Relaxed surfaces of CuAg3Al4Si4S16 (P-4)

Miller indices refer to the conventional cell with roughly a = 8.1 Å, c = 9.4 Å. A slab's termination, or an adsorbate's site, needn't be the most stable one. Unless it was free, the lattice is the bulk crystal's, which may come from another functional.

A (110) slab (6 Ag, 8 Al, 2 Cu, 32 S and 8 Si atoms), relaxed in r2SCAN with the first 30 atoms held:
56
Lattice="9.5323 0 0 0 11.2422 0 0 0 25.6793" pbc="T T F"
S 1.171 7.247 5.747
S 1.1 1.366 6.054
S 3.598 3.824 6.239
S 3.625 9.567 6.167
Si 2.241 8.254 7.136
Si 2.252 2.505 7.264
Ag 0.35 5.762 7.481
Cu 0.411 0.201 7.832
Al 4.129 5.101 7.926
Al 4.227 10.758 7.867
S 3.351 7.027 8.62
S 1.233 9.543 8.638
S 3.392 1.327 8.731
S 1.327 3.877 8.703
S 6.151 10.013 8.702
S 6.113 4.435 8.764
S 8.318 1.325 8.956
S 8.224 7.01 8.981
Al 0.001 2.811 10.183
Ag 4.77 2.811 10.183
Si 7.175 5.642 10.21
Ag 4.762 8.432 10.183
Al 9.531 8.432 10.183
Si 7.175 11.221 10.156
S 8.342 4.314 11.421
S 8.214 9.82 11.375
S 6.094 1.171 11.564
S 1.318 1.619 11.571
S 6.084 6.82 11.608
S 1.191 7.194 11.687
S 3.497 4.248 11.804
S 3.449 9.812 11.838
Si 2.367 2.846 12.945
Cu 0.006 5.639 12.948
Al 4.752 0.03 13.026
Al 4.814 5.612 13.048
Si 2.383 8.374 13.014
Ag 0.078 11.172 13.008
S 3.43 1.487 14.19
S 1.221 4.131 14.243
S 3.464 6.999 14.221
S 6.119 4.501 14.521
S 8.315 6.889 14.487
S 1.407 9.592 14.496
S 6.056 10.165 14.49
S 8.235 1.331 14.588
Al 8.959 3.263 15.258
Al 9.029 8.786 15.295
Ag 5.141 2.608 15.733
Ag 5.14 8.234 15.665
Si 7.065 0.13 16.028
Si 7.133 5.773 16.004
S 8.431 4.408 17.013
S 8.373 9.973 16.985
S 5.988 1.108 17.432
S 6.087 6.819 17.38

A (110) slab with CO added as an adsorbate (6 Ag, 8 Al, 1 C, 2 Cu, 1 O, 32 S and 8 Si atoms), relaxed in r2SCAN with the first 30 atoms held:
58
Lattice="9.5323 0 0 0 11.2422 0 0 0 25.6793" pbc="T T F"
S 5.94 1.094 5.751
S 6.045 6.827 5.813
S 8.376 4.421 6.166
S 8.358 9.982 6.197
Si 7.037 0.129 7.149
Si 7.084 5.781 7.193
Ag 5.136 2.622 7.448
Ag 5.107 8.243 7.53
Al 8.943 3.269 7.9
Al 9 8.798 7.894
S 8.183 1.358 8.585
S 6.064 4.523 8.681
S 8.296 6.892 8.692
S 1.362 9.629 8.708
S 6.063 10.153 8.702
S 1.22 4.12 8.901
S 3.446 1.466 9.004
S 3.439 7.016 8.98
Ag 0 0 10.186
Al 4.766 0 10.186
Si 2.357 2.837 10.207
Cu 0 5.621 10.186
Al 4.766 5.621 10.186
Si 2.357 8.405 10.165
S 3.449 4.236 11.385
S 3.439 9.812 11.357
S 1.191 7.194 11.493
S 6.094 1.171 11.616
S 1.318 1.619 11.608
S 6.084 6.82 11.571
S 8.353 4.325 11.786
S 8.254 9.802 11.825
Al 9.529 2.791 13.017
Ag 4.851 2.884 13.024
Si 7.197 5.679 12.98
Al 0.066 8.445 13.044
Ag 4.737 8.381 13.047
Si 7.162 11.207 13.003
S 8.335 1.266 14.221
S 8.246 7.051 14.221
S 3.396 1.373 14.408
S 6.067 10.031 14.43
S 1.278 3.871 14.509
S 6.171 4.473 14.458
S 3.307 6.973 14.564
S 1.353 9.602 14.554
Al 4.045 10.682 15.166
Al 4.172 5.094 15.284
Ag 0.339 5.758 15.737
Cu 9.524 11.167 15.828
Si 2.258 2.492 15.895
Si 2.269 8.248 16.067
S 3.597 3.81 16.943
C 8.362 10.211 16.893
S 3.686 9.541 16.981
S 1.154 1.353 17.152
S 1.129 7.298 17.44
O 7.696 9.715 17.664

A (110) slab with CO added as an adsorbate (6 Ag, 8 Al, 1 C, 2 Cu, 1 O, 32 S and 8 Si atoms), relaxed in r2SCAN with the first 30 atoms held:
58
Lattice="9.5323 0 0 0 11.2422 0 0 0 25.6793" pbc="T T F"
S 5.94 1.094 5.751
S 6.045 6.827 5.813
S 8.376 4.421 6.166
S 8.358 9.982 6.197
Si 7.037 0.129 7.149
Si 7.084 5.781 7.193
Ag 5.136 2.622 7.448
Ag 5.107 8.243 7.53
Al 8.943 3.269 7.9
Al 9 8.798 7.894
S 8.183 1.358 8.585
S 6.064 4.523 8.681
S 8.296 6.892 8.692
S 1.362 9.629 8.708
S 6.063 10.153 8.702
S 1.22 4.12 8.901
S 3.446 1.466 9.004
S 3.439 7.016 8.98
Ag 0 0 10.186
Al 4.766 0 10.186
Si 2.357 2.837 10.207
Cu 0 5.621 10.186
Al 4.766 5.621 10.186
Si 2.357 8.405 10.165
S 3.449 4.236 11.385
S 3.439 9.812 11.357
S 1.191 7.194 11.493
S 6.094 1.171 11.616
S 1.318 1.619 11.608
S 6.084 6.82 11.571
S 8.343 4.326 11.763
S 8.259 9.81 11.831
Ag 4.788 2.814 13.028
Al 0.034 2.853 12.992
Si 7.163 5.649 12.972
Ag 4.814 8.479 13.023
Si 7.203 11.236 13.002
Al 0.021 8.401 13.057
S 8.342 1.357 14.205
S 8.209 7 14.227
S 6.102 4.446 14.423
S 3.377 1.301 14.452
S 1.367 3.924 14.471
S 6.182 10.052 14.472
S 3.397 7.075 14.572
S 1.228 9.554 14.569
Al 4.104 5.114 15.228
Cu 0.43 0.233 15.338
Al 4.477 11.011 15.592
Ag 0.381 5.813 15.712
Si 2.269 2.522 15.895
Si 2.294 8.306 16.046
C 5.681 0.905 16.941
S 3.616 3.834 16.936
S 1.102 1.407 17.121
S 3.66 9.61 17.055
S 1.253 7.271 17.444
O 6.392 1.423 17.633

A (110) slab with CO added as an adsorbate (6 Ag, 8 Al, 1 C, 2 Cu, 1 O, 32 S and 8 Si atoms), relaxed in r2SCAN with the first 30 atoms held:
58
Lattice="9.5323 0 0 0 11.2422 0 0 0 25.6793" pbc="T T F"
S 1.171 7.247 5.747
S 1.1 1.366 6.054
S 3.598 3.824 6.239
S 3.625 9.567 6.167
Si 2.241 8.254 7.136
Si 2.252 2.505 7.264
Ag 0.35 5.762 7.481
Cu 0.411 0.201 7.832
Al 4.129 5.101 7.926
Al 4.227 10.758 7.867
S 3.351 7.027 8.62
S 1.233 9.543 8.638
S 3.392 1.327 8.731
S 1.327 3.877 8.703
S 6.151 10.013 8.702
S 6.113 4.435 8.764
S 8.318 1.325 8.956
S 8.224 7.01 8.981
Al 0.001 2.811 10.183
Ag 4.77 2.811 10.183
Si 7.175 5.642 10.21
Ag 4.762 8.432 10.183
Al 9.531 8.432 10.183
Si 7.175 11.221 10.156
S 8.342 4.314 11.421
S 8.214 9.82 11.375
S 6.094 1.171 11.564
S 1.318 1.619 11.571
S 6.084 6.82 11.608
S 1.191 7.194 11.687
S 3.495 4.253 11.803
S 3.44 9.82 11.822
Si 2.376 2.845 12.945
Cu 0.03 5.604 12.922
Al 4.756 0.014 13.013
Si 2.373 8.389 13.003
Ag 0.026 11.225 13.031
Al 4.798 5.628 13.055
S 3.447 1.48 14.183
S 3.445 7.021 14.22
S 1.228 4.103 14.25
S 6.077 4.508 14.515
S 8.368 6.839 14.495
S 1.378 9.611 14.47
S 6.057 10.135 14.474
S 8.141 1.394 14.56
Al 9.023 8.762 15.278
Al 9.247 3.032 15.536
Ag 5.18 2.602 15.736
Ag 5.161 8.193 15.662
Si 7.061 0.117 15.992
Si 7.156 5.724 15.976
C 1.017 1.942 16.824
S 8.426 4.372 17.046
S 8.395 9.985 16.959
S 5.982 1.066 17.424
S 6.154 6.803 17.368
O 1.679 1.374 17.526

A (110) slab with CO added as an adsorbate (6 Ag, 8 Al, 1 C, 2 Cu, 1 O, 32 S and 8 Si atoms), relaxed in r2SCAN with the first 30 atoms held:
58
Lattice="9.5323 0 0 0 11.2422 0 0 0 25.6793" pbc="T T F"
S 1.171 7.247 5.747
S 1.1 1.366 6.054
S 3.598 3.824 6.239
S 3.625 9.567 6.167
Si 2.241 8.254 7.136
Si 2.252 2.505 7.264
Ag 0.35 5.762 7.481
Cu 0.411 0.201 7.832
Al 4.129 5.101 7.926
Al 4.227 10.758 7.867
S 3.351 7.027 8.62
S 1.233 9.543 8.638
S 3.392 1.327 8.731
S 1.327 3.877 8.703
S 6.151 10.013 8.702
S 6.113 4.435 8.764
S 8.318 1.325 8.956
S 8.224 7.01 8.981
Al 0.001 2.811 10.183
Ag 4.77 2.811 10.183
Si 7.175 5.642 10.21
Ag 4.762 8.432 10.183
Al 9.531 8.432 10.183
Si 7.175 11.221 10.156
S 8.342 4.314 11.421
S 8.214 9.82 11.375
S 6.094 1.171 11.564
S 1.318 1.619 11.571
S 6.084 6.82 11.608
S 1.191 7.194 11.687
S 3.493 4.254 11.806
S 3.444 9.807 11.847
Al 4.716 0.071 13.025
Si 2.323 2.875 12.955
Al 4.868 5.557 13.037
Cu 9.514 5.692 12.971
Si 2.405 8.347 13.021
Ag 0.108 11.138 13.026
S 3.461 1.572 14.196
S 1.113 4.121 14.226
S 3.501 6.951 14.21
S 8.211 1.34 14.512
S 6.225 4.434 14.544
S 8.256 6.964 14.481
S 1.446 9.567 14.52
S 5.984 10.194 14.495
Al 8.627 3.414 15.034
Al 9.015 8.851 15.285
Ag 5.119 8.259 15.671
Si 7.023 0.216 15.953
Si 7.15 5.811 16.038
Ag 4.681 2.927 16.159
S 8.321 10.055 16.945
S 8.481 4.451 16.954
C 3.373 4.243 17.133
S 5.987 1.238 17.358
S 6.006 6.797 17.38
O 2.686 4.882 17.756

A (110) slab (6 Ag, 8 Al, 2 Cu, 32 S and 8 Si atoms), relaxed in r2SCAN with the first 30 atoms held:
56
Lattice="9.5323 0 0 0 11.2422 0 0 0 25.6793" pbc="T T F"
S 5.94 1.094 5.751
S 6.045 6.827 5.813
S 8.376 4.421 6.166
S 8.358 9.982 6.197
Si 7.037 0.129 7.149
Si 7.084 5.781 7.193
Ag 5.136 2.622 7.448
Ag 5.107 8.243 7.53
Al 8.943 3.269 7.9
Al 9 8.798 7.894
S 8.183 1.358 8.585
S 6.064 4.523 8.681
S 8.296 6.892 8.692
S 1.362 9.629 8.708
S 6.063 10.153 8.702
S 1.22 4.12 8.901
S 3.446 1.466 9.004
S 3.439 7.016 8.98
Ag 0 0 10.186
Al 4.766 0 10.186
Si 2.357 2.837 10.207
Cu 0 5.621 10.186
Al 4.766 5.621 10.186
Si 2.357 8.405 10.165
S 3.449 4.236 11.385
S 3.439 9.812 11.357
S 1.191 7.194 11.493
S 6.094 1.171 11.616
S 1.318 1.619 11.608
S 6.084 6.82 11.571
S 8.348 4.328 11.771
S 8.256 9.809 11.824
Al 0.032 2.841 13.002
Ag 4.833 2.861 13.009
Si 7.171 5.657 12.977
Al 0.025 8.408 13.046
Si 7.2 11.235 12.998
Ag 4.796 8.459 13.058
S 8.338 1.343 14.207
S 8.221 7.011 14.225
S 3.427 1.352 14.443
S 6.128 4.46 14.444
S 1.359 3.899 14.486
S 6.186 10.044 14.481
S 3.356 7.036 14.56
S 1.252 9.552 14.561
Cu 0.414 0.216 15.341
Al 4.124 5.105 15.258
Al 4.246 10.77 15.298
Ag 0.365 5.78 15.716
Si 2.278 2.512 15.92
Si 2.268 8.267 16.058
S 3.614 3.832 16.954
S 3.659 9.582 17.01
S 1.12 1.369 17.121
S 1.207 7.256 17.45

A (110) slab (6 Ag, 8 Al, 2 Cu, 32 S and 8 Si atoms), relaxed in HSE06+D4 with the first 30 atoms held:
56
Lattice="9.5323 0 0 0 11.2422 0 0 0 25.6793" pbc="T T F"
S 5.94 1.094 5.751
S 6.045 6.827 5.813
S 8.376 4.421 6.166
S 8.358 9.982 6.197
Si 7.037 0.129 7.149
Si 7.084 5.781 7.193
Ag 5.136 2.622 7.448
Ag 5.107 8.243 7.53
Al 8.943 3.269 7.9
Al 9 8.798 7.894
S 8.183 1.358 8.585
S 6.064 4.523 8.681
S 8.296 6.892 8.692
S 1.362 9.629 8.708
S 6.063 10.153 8.702
S 1.22 4.12 8.901
S 3.446 1.466 9.004
S 3.439 7.016 8.98
Ag 0 0 10.186
Al 4.766 0 10.186
Si 2.357 2.837 10.207
Cu 0 5.621 10.186
Al 4.766 5.621 10.186
Si 2.357 8.405 10.165
S 3.449 4.236 11.385
S 3.439 9.812 11.357
S 1.191 7.194 11.493
S 6.094 1.171 11.616
S 1.318 1.619 11.608
S 6.084 6.82 11.571
S 8.317 4.306 11.744
S 8.227 9.799 11.777
Al 0.011 2.838 12.965
Ag 4.85 2.87 12.982
Si 7.174 5.649 12.95
Al 0.002 8.409 12.993
Ag 4.815 8.469 13.024
Si 7.203 11.226 12.968
S 8.325 1.343 14.165
S 8.213 7.017 14.182
S 3.402 1.335 14.333
S 1.377 3.89 14.407
S 6.139 4.463 14.416
S 3.324 7.009 14.426
S 6.195 10.046 14.448
S 1.285 9.54 14.453
Al 4.109 5.102 15.151
Al 4.225 10.762 15.193
Cu 0.427 0.189 15.283
Ag 0.336 5.737 15.632
Si 2.293 2.498 15.824
Si 2.273 8.238 15.932
S 3.632 3.819 16.842
S 3.663 9.545 16.886
S 1.164 1.365 17.05
S 1.222 7.233 17.329

A (110) slab with CO added as an adsorbate (6 Ag, 8 Al, 1 C, 2 Cu, 1 O, 32 S and 8 Si atoms), relaxed in HSE06+D4 with the first 30 atoms held:
58
Lattice="9.5323 0 0 0 11.2422 0 0 0 25.6793" pbc="T T F"
S 5.94 1.094 5.751
S 6.045 6.827 5.813
S 8.376 4.421 6.166
S 8.358 9.982 6.197
Si 7.037 0.129 7.149
Si 7.084 5.781 7.193
Ag 5.136 2.622 7.448
Ag 5.107 8.243 7.53
Al 8.943 3.269 7.9
Al 9 8.798 7.894
S 8.183 1.358 8.585
S 6.064 4.523 8.681
S 8.296 6.892 8.692
S 1.362 9.629 8.708
S 6.063 10.153 8.702
S 1.22 4.12 8.901
S 3.446 1.466 9.004
S 3.439 7.016 8.98
Ag 0 0 10.186
Al 4.766 0 10.186
Si 2.357 2.837 10.207
Cu 0 5.621 10.186
Al 4.766 5.621 10.186
Si 2.357 8.405 10.165
S 3.449 4.236 11.385
S 3.439 9.812 11.357
S 1.191 7.194 11.493
S 6.094 1.171 11.616
S 1.318 1.619 11.608
S 6.084 6.82 11.571
S 8.309 4.301 11.731
S 8.23 9.796 11.777
Si 7.164 5.637 12.941
Al 0.009 2.847 12.951
Ag 4.805 2.827 12.998
Al 9.527 8.4 13
Ag 4.829 8.49 12.998
Si 7.208 11.224 12.966
S 8.328 1.354 14.159
S 8.201 7 14.18
S 3.356 1.281 14.333
S 1.377 3.909 14.389
S 6.114 4.448 14.396
S 3.345 7.036 14.415
S 6.201 10.045 14.433
S 1.256 9.542 14.452
Al 4.089 5.11 15.12
Cu 0.437 0.2 15.279
Al 4.451 10.998 15.473
Ag 0.347 5.764 15.628
Si 2.282 2.503 15.789
Si 2.299 8.276 15.907
C 5.649 0.924 16.832
S 3.63 3.816 16.817
S 3.672 9.563 16.913
S 1.152 1.397 17.045
S 1.275 7.246 17.315
O 6.361 1.452 17.505
